Relaxed surfaces of LuGaO3 (Pnma)

Miller indices refer to the conventional cell with roughly a = 5.5 Å, b = 7.5 Å, c = 5.2 Å. A slab's termination, or an adsorbate's site, needn't be the most stable one. Unless it was free, the lattice is the bulk crystal's, which may come from another functional.

A (121) slab (16 Ga, 16 Lu and 48 O atoms), relaxed in r2SCAN with the first 32 atoms held:
80
Lattice="7.551 0 0 -0.4556 10.6286 0 0 0 25.4679" pbc="T T F"
O 5.875 2.605 10.784
Lu 5.794 0.2 11.161
Lu 1.871 0.089 11.272
Ga 0.228 2.611 11.405
Ga 4.003 2.611 11.405
O 5.679 7.304 11.395
Ga 0 7.926 11.405
Ga 3.775 7.926 11.405
O 1.872 8.547 11.416
Lu 6.136 5.134 11.539
Lu 2.213 5.023 11.65
O 2.131 2.618 12.027
O 4.252 4.358 12.311
O 7.459 0.954 12.425
O 0.548 6.283 12.411
O 4.36 9.448 12.534
O 7.194 3.731 12.934
O 4.551 1.596 13.043
O 3.456 6.896 13.057
O -0.248 8.821 13.157
O 1.872 10.561 13.441
Lu 1.791 8.156 13.818
Lu 5.419 8.045 13.929
O 2.131 4.632 14.052
Ga 0.228 5.253 14.063
Ga 4.003 5.253 14.063
O 5.875 5.875 14.073
Ga 0 10.567 14.063
Ga 3.775 10.567 14.063
Lu 2.588 2.461 14.196
Lu 6.216 2.35 14.307
O 5.679 10.574 14.684
O 6.849 9.067 7.674
O 3.678 1.815 7.8
O 7.384 3.498 7.868
O 3.935 7.052 7.891
O 1.983 5.074 8.14
Lu 1.917 2.87 8.474
Lu 5.529 2.79 8.651
O 1.789 10.02 8.728
Ga -0.257 10.437 8.745
Ga 3.952 0.224 8.782
Ga 0.153 5.125 8.783
O 5.896 0.626 8.867
Ga 3.727 5.455 8.855
Lu 5.731 7.804 8.858
Lu 2.168 7.901 8.864
O 5.664 5.218 9.188
O 0.235 6.932 9.469
O 0.835 1.447 9.766
O 3.502 3.692 9.78
O 4.114 9.039 9.761
O 3.103 6.463 10.355
O 0.525 4.265 10.465
O 7.058 9.551 10.464
O 3.742 0.902 10.568
O 0.717 1.648 14.9
O 4.496 3.628 15.004
O 3.478 8.914 15.003
O 0.9 6.716 15.113
O 3.624 1.103 15.702
O -0.11 4.139 15.707
O 0.501 9.487 15.688
O 3.768 6.247 15.999
O 5.89 7.96 16.28
O 6.114 1.924 16.601
Lu 1.835 5.278 16.604
Lu 5.823 5.375 16.61
Ga 0.276 7.724 16.613
Ga 0.506 2.326 16.686
Ga 4.261 2.741 16.722
O 2.214 3.158 16.74
Ga 3.851 8.054 16.685
Lu 6.025 10.388 16.817
Lu 2.086 10.308 16.994
O 2.02 8.105 17.328
O 0.068 6.127 17.577
O 4.17 9.681 17.6
O 0.781 0.736 17.668
O 4.706 4.112 17.794

A (100) slab (8 Ga, 8 Lu and 24 O atoms), relaxed in r2SCAN:
40
Lattice="5.1757 0 0 0 7.4939 0 0 0 25.6186" pbc="T T F"
O 1.722 3.906 7.828
O 1.722 7.334 7.828
Lu 2.442 1.873 8.41
O 4.586 5.62 8.355
O 0.361 1.873 8.796
Ga 0.104 3.891 8.787
Ga 0.104 7.35 8.787
Lu 2.534 5.62 8.896
O 3.619 0.435 9.716
O 3.619 3.312 9.716
O 0.953 4.191 10.467
O 0.953 7.05 10.467
Lu 5.02 1.873 11.006
O 3.215 5.62 11.14
Ga 2.6 3.79 11.401
Ga 2.6 7.451 11.401
O 1.993 1.873 11.543
Lu 0.089 5.62 11.915
O 4.174 0.44 12.491
O 4.174 3.307 12.491
O 1.586 4.187 13.128
O 1.586 7.054 13.128
Lu 2.677 1.873 13.703
O 4.581 5.62 14.076
Ga 0.012 0.043 14.217
Ga 0.012 3.704 14.217
O 0.627 1.873 14.479
Lu 2.432 5.62 14.612
O 3.541 0.444 15.151
O 3.541 3.303 15.151
O 1.031 4.182 15.902
O 1.031 7.059 15.902
Lu 5.122 1.873 16.723
Ga 2.692 0.144 16.832
Ga 2.692 3.603 16.832
O 2.949 5.62 16.822
Lu 5.03 5.62 17.209
O 1.999 1.873 17.264
O 4.31 0.159 17.791
O 4.31 3.587 17.791

A (001) slab (8 Ga, 8 Lu and 24 O atoms), relaxed in r2SCAN:
40
Lattice="5.4981 0 0 0 7.4939 0 0 0 26.9646" pbc="T T F"
O 4.564 0.083 8.725
O 4.564 3.664 8.725
O 2.333 5.62 8.867
Lu 0.17 5.62 9.19
Lu 0.086 1.873 9.504
O 2.299 1.873 9.649
Ga 2.902 3.833 9.573
Ga 2.902 7.408 9.573
O 0.953 4.162 10.617
O 0.953 7.079 10.617
O 3.524 4.08 11.316
O 3.524 7.161 11.316
O 5.034 1.873 11.518
Lu 2.139 5.62 12.079
Ga 5.273 3.774 12.16
Ga 5.273 7.466 12.16
Lu 2.906 1.873 12.297
O 0.014 5.62 12.796
O 1.409 0.498 13.208
O 1.409 3.249 13.208
O 4.158 0.498 13.757
O 4.158 3.249 13.757
O 2.763 5.62 14.169
Lu 0.157 1.873 14.667
Ga 2.524 3.774 14.804
Ga 2.524 7.466 14.804
Lu 4.888 5.62 14.886
O 2.285 1.873 15.447
O 0.775 4.08 15.649
O 0.775 7.161 15.649
O 3.702 4.162 16.347
O 3.702 7.079 16.347
O 5.048 1.873 17.316
Ga 0.153 3.833 17.392
Ga 0.153 7.408 17.392
Lu 2.835 1.873 17.461
Lu 2.919 5.62 17.774
O 5.082 5.62 18.098
O 1.815 0.083 18.24
O 1.815 3.664 18.24

A (120) slab (16 Ga, 16 Lu and 48 O atoms), relaxed in r2SCAN:
80
Lattice="5.1757 0 0 0 13.3069 0 0 0 27.2368" pbc="T T F"
O 3.313 12.044 7.611
O 1.481 5.701 7.894
O 4.543 3.409 8.139
O 3.881 8.245 8.143
Lu 2.632 10.122 8.097
Ga 2.658 0.22 8.393
O 0.57 10.34 8.38
Lu 2.559 3.813 8.478
Ga 2.676 6.933 8.471
O 1.717 1.776 8.617
O 4.198 0.723 9.329
Ga 0.004 2.36 9.505
O 1.495 7.959 9.535
Lu 5.023 12.016 9.602
O 3.362 5.611 9.657
Ga 5.089 9.064 9.656
Lu 0.272 5.966 9.822
O 1.892 12.63 9.934
O 3.513 10.275 10.017
O 1.093 4.052 10.31
O 3.6 3.071 10.737
O 4.489 7.809 11.038
O 0.946 10.233 11.106
Lu 2.721 1.09 11.167
Ga 2.644 4.689 11.317
O 0.625 1.567 11.365
Ga 2.531 11.38 11.387
Lu 2.423 8.377 11.564
O 4.178 12.441 11.591
O 1.57 6.345 11.825
O 4.17 5.333 12.312
Lu 5.097 3.31 12.538
O 1.622 12.532 12.655
Ga 0.035 0.321 12.83
Ga 5.12 6.969 12.77
O 3.157 10.097 12.752
O 1.991 3.825 12.964
O 3.64 1.463 13.106
Lu 0.059 10.631 13.083
O 0.922 8.601 13.453
O 3.51 7.623 13.784
O 1.052 1.455 14.131
Lu 2.647 5.594 14.154
O 4.579 12.399 14.272
Ga 2.623 2.596 14.406
O 0.569 6.128 14.485
Ga 2.532 9.256 14.467
O 4.21 3.693 14.582
Lu 2.509 12.915 14.699
O 1.582 10.892 14.925
O 4.158 9.88 15.411
O 1.59 3.784 15.646
Lu 5.01 7.847 15.673
O 3.213 1.351 15.872
Ga 5.118 4.845 15.85
Ga 0.056 11.535 15.92
Lu 0.133 1.828 16.07
O 3.534 5.992 16.131
O 1.901 8.415 16.198
O 1.013 13.154 16.5
O 3.681 12.172 16.926
O 0.925 5.95 17.22
O 4.48 3.594 17.303
Lu 2.86 10.258 17.415
Lu 2.435 4.209 17.635
Ga 2.501 7.16 17.581
O 0.774 10.614 17.58
Ga 2.592 0.557 17.731
O 4.083 8.265 17.702
O 1.61 2.195 17.908
O 4.305 1.142 18.62
Ga 0.07 2.697 18.844
Ga 0.088 9.292 18.766
Lu 5.147 12.411 18.759
O 3.158 5.885 18.857
Lu 0.044 6.103 19.14
O 1.294 7.98 19.094
O 1.955 12.815 19.098
O 4.069 10.524 19.342
O 0.726 4.18 19.626
